Relaxed point defects in Ta3O6N (Cm)

Each is one defect in a periodic cell, named by the atoms that it adds and removes. Nearby atoms may have rearranged, and its site needn't be the most stable one. Unless it was free, the lattice is the bulk crystal's, which may come from another functional.

Zr in place of one Ta atom (N9O54Ta26Zr, charge +1), loosely relaxed in r2SCAN:
90
Lattice="0 11.564 0 -10.3618 5.782 0.0003 -5.9618 0 10.3267" pbc="T T T"
Ta -3.996 3.842 0.005
Ta -0.08 3.86 0.007
Ta -3.996 7.724 0.005
Ta -0.08 7.706 0.008
O -9.978 11.565 0.005
Ta -4.003 11.565 0.01
O -10.029 7.771 0.092
Ta -7.792 11.563 0.073
O -10.031 15.359 0.087
Zr -0.233 11.564 0.27
O -3.734 3.82 1.817
O -7.925 4.009 1.814
O -7.92 7.551 1.814
O -3.734 7.748 1.817
O -3.647 11.564 1.805
O -10.478 9.703 1.925
O -7.919 11.563 1.899
O -10.477 13.43 1.925
O -10.591 5.776 2.17
O -5.875 11.572 3.634
O -5.876 3.859 3.66
O -3.889 5.784 3.748
O -5.875 7.724 3.661
O -3.877 1.927 3.773
Ta -7.706 3.869 3.771
Ta -3.893 3.859 3.836
Ta -7.705 7.694 3.77
Ta -3.892 7.709 3.836
Ta -10.45 9.645 3.842
O -8.189 9.628 3.787
O -3.875 9.641 3.775
Ta -3.891 11.566 3.811
Ta -10.45 13.495 3.843
O -8.189 13.5 3.788
O -8.218 5.782 3.867
O -9.935 7.72 3.921
O -9.9 11.567 3.941
Ta -7.689 11.563 3.874
O -9.934 15.414 3.927
Ta -10.48 5.789 4.034
O -12.276 9.638 4.01
O -12.275 13.482 4.01
O -12.316 5.782 4.247
O -7.641 3.856 5.75
O -7.643 7.707 5.75
O -4.066 3.879 5.825
O -4.066 7.685 5.825
O -10.197 9.612 5.82
O -7.578 11.563 5.839
O -4.251 11.567 5.769
O -10.199 13.517 5.821
O -10.117 5.785 5.935
Ta -14.096 5.78 7.518
Ta -7.697 3.859 7.596
Ta -7.697 7.699 7.596
Ta -10.431 9.605 7.635
Ta -10.431 13.523 7.636
Ta -14.307 9.653 7.668
Ta -7.852 11.561 7.709
Ta -14.307 13.472 7.668
O -12.173 5.775 7.841
Ta -10.326 5.782 7.754
O -8.108 5.78 7.79
O -8.035 9.64 7.775
O -12.24 9.684 7.775
O -12.241 13.444 7.776
O -8.039 13.486 7.772
N -9.823 11.564 7.965
N -9.848 3.84 8.091
O -13.979 7.745 8.073
N -9.848 7.725 8.091
O -13.986 15.381 8.071
N -5.865 3.865 8.186
N -5.866 7.701 8.185
O -14.083 11.563 8.174
N -5.357 11.569 8.568
N -14.581 5.783 9.65
O -8.011 11.566 9.807
O -7.916 3.837 9.934
O -9.977 5.782 9.926
O -7.916 7.71 9.933
O -10.052 9.652 9.869
O -10.053 13.477 9.868
N -14.204 9.62 10
N -14.205 13.506 10
O -11.912 3.922 10.237
O -11.91 7.642 10.236
Ta -13.804 7.735 10.28
O -11.883 11.567 10.271
Ta -13.805 15.39 10.281

Zr in place of one Ta atom (N9O54Ta26Zr, charge +3, atomic moments summing to 1.5 μB), loosely relaxed in r2SCAN:
90
Lattice="0 11.564 0 -10.3618 5.782 0.0003 -5.9618 0 10.3267" pbc="T T T"
Ta -3.945 3.841 0.013
Ta -0.067 3.843 0.033
Ta -3.945 7.723 0.014
Ta -0.067 7.725 0.035
Ta -7.774 7.805 0.017
Ta -4.03 11.564 0.001
Ta -7.774 15.321 0.016
O -10.017 7.708 0.073
Ta -7.808 11.563 0.05
O -10.02 15.42 0.068
Zr -0.363 11.566 0.345
O -3.726 3.817 1.817
O -7.918 3.942 1.832
O -7.913 7.621 1.833
O -3.731 7.752 1.818
O -3.591 11.565 1.777
O -10.469 9.662 1.923
O -7.943 11.561 1.87
O -10.469 13.468 1.924
O -10.787 5.762 2.202
O -5.86 11.572 3.616
O -5.877 3.853 3.658
O -5.876 7.735 3.662
O -3.856 1.923 3.76
Ta -7.702 3.865 3.81
Ta -3.898 3.862 3.832
O -8.22 5.784 3.816
O -3.889 5.786 3.753
Ta -7.701 7.699 3.811
Ta -3.896 7.71 3.834
O -8.2 9.629 3.792
O -3.85 9.649 3.76
Ta -7.685 11.564 3.826
Ta -3.879 11.568 3.768
O -8.199 13.5 3.792
O -9.941 7.709 3.92
Ta -10.457 9.645 3.857
O -9.918 11.568 3.928
Ta -10.456 13.499 3.859
O -9.938 15.425 3.93
O -12.279 9.644 4.005
O -12.278 13.479 4.005
Ta -10.497 5.791 4.07
O -12.321 5.789 4.365
O -7.625 3.86 5.765
O -4.088 3.861 5.818
O -7.63 7.701 5.765
O -4.088 7.708 5.819
O -10.232 9.584 5.838
O -7.664 11.563 5.778
O -4.285 11.564 5.758
O -10.233 13.541 5.84
O -9.977 5.78 5.921
Ta -13.926 5.782 7.395
Ta -7.68 3.836 7.609
O -12.09 5.768 7.607
Ta -7.681 7.722 7.611
Ta -10.501 9.544 7.646
Ta -14.337 9.645 7.646
Ta -8.116 11.562 7.592
Ta -14.339 13.483 7.648
Ta -10.502 13.582 7.648
Ta -10.21 5.781 7.73
O -8.062 5.78 7.819
O -12.307 9.566 7.809
O -8.054 9.655 7.772
O -8.053 13.47 7.77
O -12.307 13.565 7.812
N -10.006 11.563 7.914
N -9.826 3.846 8.091
O -14.049 7.659 8.053
N -9.828 7.717 8.09
O -14.099 11.564 8.125
O -14.052 15.467 8.059
N -5.861 3.815 8.202
N -5.863 7.753 8.201
N -15.344 5.78 8.905
O -8.033 11.565 9.698
N -14.391 5.782 9.8
O -10.055 9.654 9.847
O -10.053 13.474 9.846
O -7.904 3.814 9.934
O -9.968 5.781 9.92
O -7.905 7.735 9.933
N -14.219 9.633 9.991
N -14.221 13.493 9.992
O -11.879 3.9 10.216
O -11.879 7.662 10.211
O -15.97 11.564 10.316
O -11.895 11.569 10.275

Zr in place of one Ta atom (N9O54Ta26Zr, atomic moments summing to 0.7 μB), loosely relaxed in r2SCAN:
90
Lattice="0 11.564 0 -10.3618 5.782 0.0003 -5.9618 0 10.3267" pbc="T T T"
Ta -3.927 3.851 0.007
Ta -0.029 3.852 0.017
O -10.032 7.701 0.025
Ta -7.746 7.721 0.031
Ta -3.928 7.709 0.007
Ta -0.03 7.714 0.019
O -10.057 11.563 0.013
O -10.033 15.426 0.024
Ta -7.746 15.4 0.031
Ta -7.773 11.561 0.061
Zr -3.938 11.562 0.056
Ta -0.055 11.565 0.068
O -3.71 3.826 1.844
O -3.709 7.734 1.844
O -7.918 3.868 1.87
O -10.524 5.781 1.936
O -7.916 7.689 1.871
O -10.472 9.633 1.915
O -7.949 11.561 1.903
O -10.473 13.491 1.916
O -3.591 11.565 1.961
O -5.867 3.855 3.672
O -5.866 7.716 3.671
O -5.863 11.566 3.681
Ta -7.689 3.849 3.822
O -8.198 5.778 3.818
Ta -7.689 7.703 3.822
O -8.2 9.631 3.828
Ta -7.682 11.558 3.839
Ta -3.871 11.562 3.835
O -8.2 13.489 3.826
O -3.911 1.932 3.95
Ta -3.882 3.848 3.853
Ta -10.444 5.782 3.894
O -3.909 5.779 3.87
O -9.923 7.703 3.868
Ta -3.883 7.711 3.853
Ta -10.443 9.637 3.863
O -3.909 9.627 3.948
O -9.932 11.563 3.902
Ta -10.443 13.491 3.865
O -9.924 15.422 3.868
O -12.272 9.629 3.978
O -12.272 13.478 3.98
O -12.256 5.773 4.094
O -7.655 3.854 5.768
O -10.198 5.783 5.833
O -7.653 7.701 5.768
O -10.259 9.594 5.819
O -7.637 11.562 5.786
O -10.258 13.531 5.82
O -4.036 3.884 5.865
O -4.038 7.676 5.865
O -4.058 11.562 5.881
Ta -7.719 3.846 7.63
Ta -7.719 7.707 7.63
Ta -14.226 5.778 7.678
Ta -10.389 5.78 7.67
O -8.123 5.778 7.741
Ta -14.306 9.64 7.7
Ta -10.42 9.616 7.672
O -8.138 9.637 7.729
Ta -7.695 11.558 7.656
Ta -14.308 13.48 7.699
Ta -10.422 13.508 7.673
O -8.135 13.482 7.734
O -12.225 5.777 7.825
O -12.251 9.643 7.834
O -12.252 13.479 7.834
N -9.873 11.562 8.01
N -9.867 3.864 8.072
N -9.867 7.695 8.073
N -5.874 3.843 8.181
O -14.064 7.71 8.173
N -5.874 7.723 8.182
O -14.101 11.561 8.188
N -5.825 11.56 8.167
O -14.067 15.411 8.172
O -7.842 11.556 9.843
O -7.892 3.842 9.906
O -9.979 5.779 9.894
O -7.892 7.706 9.906
O -10.027 9.577 9.854
O -10.029 13.547 9.853
N -14.27 5.78 9.988
N -14.246 9.627 10.02
N -14.246 13.495 10.02
O -11.859 3.895 10.292
O -11.858 7.666 10.292
O -11.92 11.56 10.29

Zr in place of one Ta atom (N9O54Ta26Zr, charge +2, atomic moments summing to 0.7 μB), loosely relaxed in r2SCAN:
90
Lattice="0 11.564 0 -10.3618 5.782 0.0003 -5.9618 0 10.3267" pbc="T T T"
Ta -3.974 3.842 0.011
Ta -0.074 3.858 0.025
Ta -3.975 7.724 0.012
Ta -0.074 7.712 0.026
O -9.982 11.565 0
Ta -4.003 11.564 0.013
O -10.037 7.748 0.059
Ta -7.789 11.563 0.057
O -10.04 15.383 0.056
Zr -0.265 11.566 0.306
O -3.732 3.809 1.816
O -7.931 3.978 1.819
O -7.927 7.586 1.82
O -3.736 7.757 1.817
O -3.621 11.565 1.798
O -10.47 9.677 1.926
O -7.914 11.562 1.883
O -10.47 13.453 1.927
O -10.689 5.77 2.189
O -5.878 3.855 3.65
O -3.888 5.784 3.737
O -5.877 7.728 3.653
O -5.864 11.571 3.651
O -3.87 1.925 3.769
Ta -7.705 3.864 3.785
Ta -3.897 3.86 3.833
O -8.218 5.783 3.843
Ta -7.704 7.698 3.787
Ta -3.896 7.709 3.835
O -8.197 9.629 3.79
O -3.865 9.644 3.768
Ta -7.686 11.562 3.848
Ta -3.879 11.566 3.803
O -8.196 13.499 3.788
O -9.934 7.715 3.924
Ta -10.454 9.644 3.853
O -9.914 11.567 3.935
Ta -10.453 13.496 3.854
O -9.933 15.418 3.932
Ta -10.483 5.789 4.049
O -12.278 9.638 4.008
O -12.278 13.481 4.008
O -12.313 5.785 4.305
O -7.628 3.857 5.753
O -4.085 3.883 5.819
O -7.631 7.705 5.754
O -4.085 7.685 5.82
O -10.218 9.593 5.833
O -7.646 11.564 5.805
O -4.22 11.564 5.776
O -10.22 13.533 5.834
O -10.051 5.783 5.932
Ta -13.96 5.783 7.477
Ta -7.686 3.846 7.598
Ta -7.687 7.712 7.599
Ta -10.479 9.564 7.644
Ta -8.034 11.562 7.645
Ta -10.479 13.564 7.646
Ta -10.244 5.781 7.746
Ta -14.332 9.654 7.656
Ta -14.333 13.475 7.657
O -12.099 5.768 7.798
O -8.074 5.78 7.807
O -12.284 9.599 7.79
O -8.03 9.648 7.78
O -12.284 13.533 7.792
O -8.032 13.478 7.779
N -9.941 11.564 7.927
O -14.05 7.699 8.04
O -14.054 15.428 8.046
N -9.826 3.842 8.091
N -9.827 7.723 8.091
O -14.079 11.564 8.149
N -5.865 3.853 8.196
N -5.866 7.715 8.196
N -5.164 11.563 8.727
N -14.508 5.783 9.712
O -8.016 11.566 9.746
O -7.91 3.833 9.938
O -9.961 5.782 9.933
O -7.912 7.718 9.939
O -10.052 9.655 9.852
O -10.051 13.474 9.851
N -14.205 9.62 9.994
N -14.206 13.507 9.996
O -11.902 3.914 10.222
O -11.901 7.65 10.217
Ta -13.781 7.752 10.309
O -11.88 11.569 10.261
Ta -13.781 15.375 10.308

Zr in place of one Ta atom (N24O144Ta71Zr, charge -1), relaxed in r2SCAN:
240
Lattice="5.9618 -7.7093 -10.3267 5.9618 7.7093 -10.3267 14.7617 0 10.3261" pbc="T T T"
O 11.758 -0.002 -18.644
Ta 11.821 0.001 -16.779
O 14.073 0 -16.81
O 9.987 0.001 -16.589
O 14.618 -1.933 -14.875
O 14.618 1.932 -14.875
O 12.038 0 -14.79
Ta 7.971 -3.852 -12.95
Ta 11.856 -3.855 -12.992
Ta 14.542 -1.928 -13.017
Ta 7.966 0 -12.956
Ta 11.851 0 -12.966
Ta 14.542 1.926 -13.017
Ta 7.971 3.852 -12.95
Ta 11.856 3.855 -12.993
O 14.134 0 -12.914
O 10.029 -3.844 -12.825
O 10.019 0 -12.812
O 10.029 3.845 -12.825
N 22.699 0 -12.586
O 8.195 -1.921 -12.488
N 12.399 -1.93 -12.546
N 16.399 -1.929 -12.473
O 18.547 0 -12.482
O 8.195 1.921 -12.488
N 12.399 1.93 -12.546
N 16.399 1.93 -12.473
O 24.677 -0.001 -10.827
O 12.319 -3.855 -10.734
N 8.078 -3.836 -10.665
O 14.407 -1.932 -10.742
N 18.417 -1.93 -10.65
N 8.061 0 -10.658
O 12.323 0 -10.721
O 14.407 1.93 -10.742
N 18.417 1.93 -10.65
N 8.077 3.836 -10.665
O 12.318 3.854 -10.734
O 10.458 -5.767 -10.363
O 10.461 -1.922 -10.355
O 20.789 -0.001 -10.372
O 10.461 1.921 -10.355
O 10.458 5.766 -10.362
Ta 8.594 -5.79 -10.293
O 6.383 -5.727 -10.277
Ta 5.969 -3.852 -10.325
O 6.328 -1.919 -10.304
Ta 8.608 -1.923 -10.293
Ta 12.422 -1.931 -10.313
Ta 16.321 -1.928 -10.324
Ta 5.968 0.001 -10.325
O 16.662 0 -10.307
Ta 18.948 0 -10.289
Ta 22.766 0 -10.324
Zr 26.644 0.001 -10.3
O 6.328 1.919 -10.304
Ta 8.608 1.923 -10.293
Ta 12.422 1.931 -10.313
Ta 16.321 1.931 -10.324
Ta 5.969 3.853 -10.324
O 6.382 5.728 -10.28
Ta 8.594 5.79 -10.294
O 12.617 -5.783 -8.482
O 18.78 -3.852 -8.451
O 12.624 -1.931 -8.478
O 22.982 0.001 -8.488
O 12.624 1.932 -8.478
O 18.78 3.852 -8.451
O 12.617 5.784 -8.483
O 8.443 -5.794 -8.444
O 5.832 -3.828 -8.412
O 8.432 -1.925 -8.45
O 16.2 -1.926 -8.418
O 5.848 0 -8.419
O 18.773 0 -8.448
O 8.432 1.924 -8.45
O 16.2 1.927 -8.418
O 5.833 3.83 -8.412
O 8.442 5.794 -8.445
O 10.453 -5.782 -6.621
O 20.811 -3.857 -6.633
O 10.456 -1.927 -6.63
O 20.809 0 -6.634
O 10.455 1.928 -6.63
O 20.811 3.858 -6.633
O 10.452 5.782 -6.622
Ta 8.622 -5.786 -6.5
Ta 12.431 -5.782 -6.473
Ta 16.23 -5.781 -6.487
Ta 5.874 -3.855 -6.484
O 8.114 -3.854 -6.508
O 12.419 -3.854 -6.476
O 16.751 -3.854 -6.464
Ta 18.987 -3.856 -6.5
O 6.401 -1.926 -6.455
Ta 8.627 -1.929 -6.503
Ta 12.436 -1.928 -6.469
Ta 16.234 -1.927 -6.482
O 18.471 -1.927 -6.505
O 22.77 -1.927 -6.493
Ta 5.878 0 -6.484
O 8.119 0 -6.506
O 12.42 0 -6.477
O 16.75 0 -6.459
Ta 18.987 0 -6.5
Ta 22.802 0 -6.471
O 6.401 1.925 -6.455
Ta 8.627 1.928 -6.503
Ta 12.436 1.928 -6.469
Ta 16.234 1.928 -6.482
O 18.471 1.928 -6.505
O 22.769 1.928 -6.493
Ta 5.874 3.856 -6.483
O 8.114 3.854 -6.508
O 12.419 3.854 -6.476
O 16.751 3.853 -6.464
Ta 18.987 3.855 -6.5
Ta 8.622 5.785 -6.5
Ta 12.431 5.782 -6.473
Ta 16.23 5.782 -6.487
O 6.4 -5.773 -6.429
O 4.052 0 -6.353
O 6.4 5.773 -6.428
O 14.403 -5.782 -6.347
O 4.044 -3.86 -6.336
O 14.408 -1.927 -6.339
O 14.408 1.928 -6.339
O 4.045 3.861 -6.336
O 14.403 5.782 -6.347
O 19.006 -3.853 -4.555
O 8.654 -1.929 -4.554
O 19.005 0 -4.554
O 8.654 1.927 -4.554
O 19.006 3.853 -4.556
O 12.286 -5.782 -4.471
O 16.4 -5.77 -4.517
O 6.056 -3.841 -4.505
O 22.648 -3.848 -4.474
O 12.29 -1.927 -4.468
O 16.411 -1.927 -4.509
O 6.07 0 -4.515
O 22.617 0 -4.473
O 12.29 1.927 -4.468
O 16.411 1.928 -4.509
O 6.056 3.84 -4.505
O 22.648 3.849 -4.474
O 12.286 5.782 -4.471
O 16.4 5.771 -4.517
Ta 16.239 -5.783 -2.674
Ta 18.939 -3.858 -2.69
Ta 8.581 -1.929 -2.693
Ta 16.251 -1.927 -2.665
Ta 5.899 0 -2.673
Ta 18.94 -0.001 -2.69
Ta 8.581 1.927 -2.693
Ta 16.251 1.927 -2.665
Ta 18.939 3.856 -2.69
Ta 16.239 5.782 -2.674
Ta 12.365 -5.781 -2.626
O 18.507 -5.779 -2.614
O 8.17 -3.854 -2.601
Ta 12.369 -1.927 -2.622
O 18.522 -1.927 -2.604
Ta 2.002 0 -2.618
O 8.177 0 -2.604
Ta 12.369 1.927 -2.622
O 18.522 1.927 -2.604
O 8.17 3.854 -2.601
Ta 12.365 5.781 -2.626
O 18.507 5.779 -2.614
O 14.41 -5.767 -2.496
O 14.422 -1.926 -2.49
O 4.081 0 -2.521
O 14.422 1.927 -2.49
O 14.41 5.768 -2.496
O 12.585 -3.852 -2.152
N 16.789 -3.85 -2.229
N 20.797 -3.848 -2.154
O 2.235 -1.938 -2.168
N 6.437 -1.929 -2.229
N 10.439 -1.926 -2.151
O 12.59 0 -2.153
N 16.791 0 -2.228
N 20.795 0.001 -2.151
O 2.235 1.938 -2.168
N 6.437 1.928 -2.229
N 10.439 1.927 -2.151
N 20.797 3.848 -2.154
O 12.585 3.853 -2.152
N 16.789 3.85 -2.228
O 16.681 -5.779 -0.416
O 18.804 -3.865 -0.421
O 8.443 -1.928 -0.421
O 16.709 -1.927 -0.409
N 2.173 0 -0.368
O 6.351 -0.001 -0.411
O 18.806 -0.001 -0.42
O 8.443 1.926 -0.421
O 16.709 1.926 -0.409
O 18.804 3.863 -0.421
O 16.681 5.778 -0.416
N 12.457 -1.926 -0.323
N 12.457 1.926 -0.323
O 10.707 -3.853 0.021
Ta 12.999 -3.852 0.038
Ta 16.817 -3.857 0.004
O 14.846 -3.845 -0.03
Ta 6.447 -1.926 0.009
Ta 10.356 -1.925 0
O 10.708 0 0.019
Ta 13.001 0 0.038
O 14.85 -0.001 -0.031
Ta 16.819 0 0.011
Ta 6.446 1.926 0.009
Ta 10.356 1.928 0
O 14.846 3.843 -0.03
O 10.707 3.853 0.021
Ta 12.998 3.853 0.038
Ta 16.816 3.857 0.004
O 17.017 -3.859 1.839
O 17.019 0.001 1.842
O 17.017 3.859 1.839
O 10.236 -1.929 1.904
O 12.816 0 1.873
O 10.236 1.929 1.904
O 14.851 0 3.695
O 12.506 -1.929 3.815
O 16.816 -1.929 3.836
O 6.456 0 3.849
Ta 13.025 0 3.827
O 12.506 1.93 3.815
O 16.816 1.929 3.836
Ta 16.837 -3.855 3.856
O 10.783 0 3.859
Ta 16.839 0 3.868
Ta 16.837 3.855 3.856
O 13.004 -0.001 5.755
O 16.727 0 5.844
Ta 12.975 -0.001 7.634
N 14.835 0 8.088

W in place of one Ta atom (N9O54Ta26W, charge -1, atomic moments summing to 1.8 μB), loosely relaxed in r2SCAN:
90
Lattice="0 11.564 0 -10.3618 5.782 0.0003 -5.9618 0 10.3267" pbc="T T T"
Ta -0.009 3.85 0.006
Ta -7.742 7.724 0.038
Ta -0.005 7.709 0.004
O -10.009 11.562 0.005
Ta -7.706 11.563 0.036
Ta -7.751 15.406 0.042
O -3.717 3.857 1.836
O -3.716 7.708 1.837
O -3.719 11.565 1.839
O -7.928 3.844 1.882
O -10.407 5.781 1.874
O -7.925 7.715 1.879
O -10.463 9.659 1.918
O -7.881 11.563 1.884
O -10.46 13.471 1.917
O -5.872 3.859 3.69
O -5.871 7.719 3.689
O -5.866 11.571 3.707
Ta -7.699 3.851 3.829
Ta -3.882 3.855 3.849
Ta -10.439 5.784 3.817
O -8.205 5.781 3.823
O -3.915 5.782 3.844
Ta -7.698 7.708 3.825
Ta -10.441 9.639 3.843
O -8.2 9.637 3.833
Ta -7.697 11.561 3.835
Ta -3.885 11.564 3.831
Ta -10.441 13.493 3.842
O -8.201 13.488 3.835
O -3.907 1.928 3.852
O -12.27 5.776 3.929
O -9.926 7.718 3.869
Ta -3.881 7.709 3.851
O -3.906 9.637 3.852
O -9.911 11.565 3.886
O -9.927 15.413 3.871
O -12.276 9.636 3.98
O -12.275 13.48 3.978
O -7.685 3.856 5.775
O -4.032 3.859 5.848
O -10.294 5.784 5.805
O -7.685 7.704 5.772
O -4.031 7.707 5.849
O -10.263 9.644 5.827
O -7.656 11.562 5.793
O -4.025 11.565 5.849
O -10.264 13.487 5.826
Ta -7.743 3.853 7.641
Ta -10.441 5.783 7.647
Ta -7.742 7.703 7.637
Ta -14.315 5.782 7.691
O -8.179 5.78 7.724
Ta -14.323 9.641 7.7
Ta -10.432 9.637 7.664
O -8.143 9.629 7.743
Ta -7.73 11.56 7.659
Ta -14.321 13.488 7.701
Ta -10.432 13.493 7.663
O -8.149 13.496 7.741
O -12.273 5.781 7.842
O -12.261 9.632 7.828
O -12.261 13.492 7.826
N -9.907 3.856 8.086
N -9.904 7.709 8.086
N -9.876 11.564 8.098
N -5.885 3.879 8.155
O -14.111 7.712 8.165
N -5.885 7.69 8.155
O -14.084 11.564 8.161
N -5.873 11.568 8.206
O -14.112 15.417 8.166
O -7.897 3.881 9.904
O -10.015 5.783 9.903
O -7.894 7.67 9.904
O -9.978 9.628 9.912
O -7.855 11.562 9.927
O -9.982 13.499 9.912
N -14.24 5.785 10.003
N -14.22 9.639 9.997
N -14.216 13.486 9.994
O -11.864 3.852 10.298
Ta -9.881 3.856 10.323
W -16.247 5.78 10.323
O -16.056 7.737 10.324
O -11.858 7.717 10.297
Ta -9.873 7.71 10.324
O -11.822 11.563 10.281
Ta -9.813 11.565 10.316
O -16.055 15.388 10.322

W in place of one Ta atom (N9O54Ta26W, atomic moments summing to 0.9 μB), loosely relaxed in r2SCAN:
90
Lattice="0 11.564 0 -10.3618 5.782 0.0003 -5.9618 0 10.3267" pbc="T T T"
Ta -3.908 3.842 0.003
O -10.001 7.699 0.015
Ta -7.722 7.693 0.027
Ta -3.908 7.703 0.003
O -10.008 11.553 0.021
Ta -7.724 11.551 0.031
Ta -3.913 11.554 0.015
O -10 15.406 0.015
Ta -7.721 15.408 0.027
O -3.714 7.74 1.848
O -7.884 3.838 1.871
O -3.716 3.836 1.851
O -10.456 5.768 1.892
O -7.887 7.698 1.871
O -10.48 9.622 1.904
O -7.873 11.549 1.872
O -3.764 11.569 1.853
O -10.48 13.481 1.904
O -5.856 3.831 3.702
O -5.86 7.744 3.7
O -5.862 11.571 3.74
O -3.896 1.891 3.848
Ta -7.694 3.837 3.821
Ta -3.885 3.969 3.849
Ta -10.461 5.771 3.835
O -8.191 5.768 3.815
O -3.9 5.82 3.844
Ta -7.695 7.695 3.82
Ta -3.885 7.821 3.849
Ta -10.448 9.625 3.839
O -8.212 9.624 3.817
O -3.893 9.718 3.847
Ta -7.68 11.547 3.825
W -3.886 11.659 3.845
Ta -10.448 13.482 3.839
O -8.211 13.476 3.817
O -12.279 5.778 3.94
O -9.922 7.697 3.864
O -9.94 11.553 3.865
O -9.921 15.408 3.864
O -12.285 9.604 3.971
O -12.282 13.509 3.974
O -7.674 3.838 5.767
O -4.028 3.839 5.838
O -10.278 5.769 5.813
O -7.675 7.697 5.767
O -4.03 7.739 5.841
O -10.28 9.623 5.813
O -7.694 11.549 5.78
O -4.008 11.567 5.844
O -10.277 13.483 5.814
Ta -7.741 3.837 7.631
Ta -7.741 7.696 7.631
Ta -7.74 11.548 7.635
Ta -14.303 5.769 7.681
Ta -10.427 5.771 7.652
O -8.158 5.768 7.716
Ta -14.313 9.622 7.695
Ta -10.434 9.629 7.658
O -8.166 9.621 7.725
Ta -14.313 13.481 7.695
Ta -10.434 13.477 7.658
O -8.166 13.479 7.725
O -12.255 5.767 7.819
O -12.264 9.622 7.831
O -12.263 13.479 7.831
N -9.892 3.844 8.099
N -9.892 7.698 8.098
O -14.097 11.552 8.146
N -9.903 11.553 8.093
N -5.884 3.845 8.169
O -14.09 7.698 8.163
N -5.884 7.702 8.17
N -5.885 11.556 8.163
O -14.089 15.406 8.166
O -7.879 3.836 9.906
O -9.973 5.771 9.932
O -7.879 7.69 9.905
O -9.979 9.626 9.915
O -7.88 11.544 9.922
O -9.978 13.48 9.916
N -14.212 5.769 9.995
N -14.224 9.624 9.992
N -14.224 13.478 9.993
O -11.832 3.843 10.284
Ta -5.961 3.845 10.322
O -11.832 7.696 10.284
Ta -5.961 7.702 10.323
O -11.842 11.552 10.283
Ta -5.964 11.555 10.318

W in place of one Ta atom (N9O54Ta26W, charge -3, atomic moments summing to 1.8 μB), loosely relaxed in r2SCAN:
90
Lattice="0 11.564 0 -10.3618 5.782 0.0003 -5.9618 0 10.3267" pbc="T T T"
Ta -7.771 7.71 0.048
Ta -10.363 9.626 0.007
Ta -7.721 11.561 0.042
Ta -10.346 13.489 0.005
Ta -7.798 15.426 0.057
O -3.724 3.856 1.837
O -3.719 7.707 1.837
O -3.755 11.564 1.846
O -7.945 3.846 1.905
O -10.364 5.779 1.877
O -7.936 7.714 1.897
O -10.445 9.645 1.919
O -7.897 11.562 1.897
O -10.438 13.487 1.916
O -5.87 3.858 3.703
O -5.868 7.72 3.701
O -5.864 11.57 3.735
Ta -7.703 3.852 3.843
Ta -3.88 3.853 3.842
Ta -10.415 5.784 3.767
O -3.909 5.782 3.839
Ta -7.703 7.708 3.834
Ta -3.88 7.711 3.846
Ta -10.429 9.639 3.848
O -3.905 9.631 3.848
Ta -7.689 11.562 3.841
Ta -3.851 11.564 3.843
Ta -10.429 13.493 3.846
O -3.907 1.933 3.85
O -12.27 5.776 3.909
O -8.182 5.781 3.851
O -9.921 7.721 3.875
O -8.201 9.64 3.852
O -9.925 11.565 3.888
O -8.2 13.484 3.854
O -9.922 15.41 3.878
O -12.27 9.635 3.976
O -12.269 13.481 3.972
O -7.696 3.846 5.796
O -4.022 3.862 5.843
O -10.282 5.783 5.794
O -7.691 7.713 5.791
O -4.019 7.705 5.844
O -10.26 9.643 5.832
O -7.681 11.561 5.813
O -10.263 13.487 5.831
O -3.994 11.564 5.851
Ta -10.42 5.784 7.623
Ta -7.749 3.848 7.665
Ta -14.289 5.785 7.705
O -8.176 5.779 7.741
Ta -7.744 7.705 7.657
Ta -14.325 9.643 7.704
Ta -10.431 9.64 7.672
Ta -7.726 11.558 7.675
Ta -14.318 13.488 7.706
Ta -10.428 13.486 7.67
O -12.256 5.784 7.786
O -12.261 9.631 7.816
O -8.142 9.632 7.773
O -12.261 13.493 7.815
O -8.157 13.492 7.77
N -9.919 3.854 8.092
N -5.888 3.876 8.143
O -14.124 7.721 8.146
N -9.91 7.711 8.089
N -5.884 7.69 8.143
O -14.097 11.564 8.133
N -9.895 11.562 8.096
O -14.131 15.413 8.148
N -5.865 11.581 8.159
O -7.903 3.88 9.911
O -10.021 5.784 9.91
O -7.895 7.674 9.91
O -9.975 9.631 9.908
O -9.985 13.493 9.909
N -14.115 5.789 9.959
N -14.222 9.648 9.975
O -7.871 11.565 9.976
N -14.214 13.474 9.973
O -11.883 3.836 10.318
Ta -9.922 3.855 10.316
W -16.195 5.779 10.278
O -16.088 7.725 10.275
O -11.869 7.741 10.311
Ta -9.894 7.706 10.316
O -16.027 11.559 10.303
O -11.842 11.563 10.291
Ta -9.801 11.565 10.318
O -16.084 15.399 10.267
